Crystal record: PdCuSbSeS (Cmc21)

PdCuSbSeS was built from PdCuAsSe2 (Cmc21; itself a constructed crystal) by replacing 50% of the Se by S in an ordered pattern, then replacing As by Sb.

How was it computed?
We optimised the atoms and lattice with plane-wave r2SCAN in VASP, keeping the symmetry. For comparison we relaxed it with PBEsol (VASP), the machine-learned potential SevenNet-0 and BEEF-vdW (VASP).

Computing times, on virtual CPUs of a shared AMD EPYC server
Method | k-points | One run
r2SCAN (VASP) | 8×5×8 | not given
PBEsol (VASP) | 8×5×8 | not given
BEEF-vdW (VASP) | 8×5×8 | not given
SevenNet-0 | n/a | under 1 s on 1 CPU
PBEsol+DMFT (w2dynamics) | 10×6×10 | 9.3 min on 16 CPUs
One run is the wall time to compute the 10-atom cell from scratch, at fixed geometry with those k-points, plus any analysis of its bands, orbitals and charges, which differs between methods. DMFT's k-points and times are for primitive cells, which can have fewer atoms, and one run covers its bands and all the iterations of its loop.

The formation energy's elemental references include the S8 molecule. BEEF-vdW is a GGA with nonlocal correlation for dispersion forces, fitted with surface chemistry in mind. The density of states is a broadened average over interpolated bands, and can be 20% or more from the value at the Fermi level itself.

Where are the atoms?
data_PdCuSbSeS
_symmetry_space_group_name_H-M 'Cmc21'
_symmetry_Int_Tables_number 36
_cell_length_a 3.958
_cell_length_b 16.395
_cell_length_c 6.222
_cell_angle_alpha 90
_cell_angle_beta 90
_cell_angle_gamma 90
loop_
_atom_site_label
_atom_site_fract_x
_atom_site_fract_y
_atom_site_fract_z
Cu1 0 0.0584 0.9861
Sb1 0 0.7325 0.11
Se1 0 0.0791 0.3668
S1 0 0.3868 0.3631
Pd1 0 0.6712 0.4981

What does the calculation predict?
Method | Formation energy (eV/atom) | Volume per atom (Å³) | Bulk modulus (GPa) | Density of states at E_F (states/eV per atom)
r2SCAN | −0.383 | 20.19 | n/a | 0.39
PBEsol | −0.349 | 19.64 | n/a | 0.42
SevenNet-0 | −0.339 | 20.61 | 66 | n/a
BEEF-vdW | −0.298 | 21.24 | n/a | 0.49

It has no band gap in r2SCAN, and the states at the Fermi level are mainly Cu d, Pd d and Se p. Dynamical mean-field theory (PBEsol+DMFT in w2dynamics; U = 5.1 eV and J = 0.7 eV on Pd d; a static U of 3 eV on S p and 2 eV on Sb p and 3 eV on Se p) describes the paramagnet at 600 K. Such results depend on U and J, and some true Mott insulators stay metals. The paramagnet is a Fermi liquid. It has a mass enhancement of 1.0 and no large unscreened d moment.

What is known of its stability?
At 0 K, SevenNet-0 finds no imaginary vibration in a supercell of 40 atoms.